Relaxed structures from a DFT study of the aqueous cleavage of the In-As bond of InCl2(H2O)-AsH2 (a cluster model of InAs) by acid hydrolysis with H3O⁺; 3 further explicit waters, hydrolysis

They can include metastable forms and fragments. Learned potentials proposed many of the starting structures.

The reactants' complex (1 As, 2 Cl, 13 H, 1 In and 5 O atoms, charge +1, singlet), relaxed in B3LYP-D4 in a continuum of water:
22
pbc="F F F"
O 1.964 -0.294 -1.608
In 0.397 1.587 1.347
Cl -0.498 3.442 2.651
Cl 0.741 2.644 -0.879
As 2.018 -0.267 2.147
O -0.326 -1.405 -1.523
O -1.599 0.612 0.934
O -0.845 -2.035 0.959
O -1.92 0.662 -1.793
H 2.499 -0.525 -0.83
H 1.752 0.655 -1.487
H 3.15 0.291 1.288
H 2.443 0.54 3.369
H -2.74 0.595 -2.309
H 0.625 -0.992 -1.542
H -0.969 -0.643 -1.698
H -1.869 0.71 -0.013
H -1.473 -0.361 1.051
H -0.041 -2.092 1.506
H -1.361 -2.836 1.146
H -0.507 -1.72 -0.577
H -1.442 1.435 -2.139

The products' complex (1 As, 2 Cl, 13 H, 1 In and 5 O atoms, charge +1, singlet), relaxed in B3LYP-D4 in a continuum of water:
22
pbc="F F F"
O 0.073 -1.294 2.05
In 0.723 0.719 1.233
Cl 1.034 2.921 0.218
Cl 2.596 0.639 2.799
As 0.613 0.778 -3.34
O -1.576 -2.199 0.107
O 1.73 -0.469 -0.409
O -1.135 0.465 -0.028
O -0.735 1.518 2.786
H -1.223 -2.764 -0.6
H -0.497 -1.798 1.413
H 0.367 0.097 -4.678
H 1.283 2.001 -3.943
H -2.45 -2.562 0.323
H -0.766 1.42 -3.279
H 0.81 -1.882 2.286
H 1.442 -0.177 -1.309
H 2.702 -0.417 -0.417
H -1.02 0.797 -0.935
H -1.403 -0.486 -0.116
H -1.001 0.848 3.441
H -1.566 1.845 2.4

An intermediate (1 As, 2 Cl, 13 H, 1 In and 5 O atoms, charge +1, singlet), relaxed in B3LYP-D4 in a continuum of water:
22
pbc="F F F"
O -0.302 -0.811 -2.284
In 0.696 0.77 -0.966
Cl 0.318 2.422 -2.774
Cl 2.963 0.003 -1.598
As 1.307 2.463 1.074
O -0.108 -3.093 -0.842
O 0.642 -0.883 0.623
O -1.347 0.122 2.238
O -1.501 1.077 -0.314
H 0.077 -0.88 -3.176
H -0.252 -1.719 -1.887
H 2.503 3.35 0.875
H 1.62 1.82 2.395
H -0.92 -3.586 -0.64
H 0.251 3.457 1.463
H 0.556 -3.764 -1.066
H -0.038 -0.663 1.303
H 0.38 -1.753 0.237
H -2.035 -0.418 2.658
H -1.071 0.763 2.913
H -1.617 0.763 0.618
H -2.123 0.559 -0.851
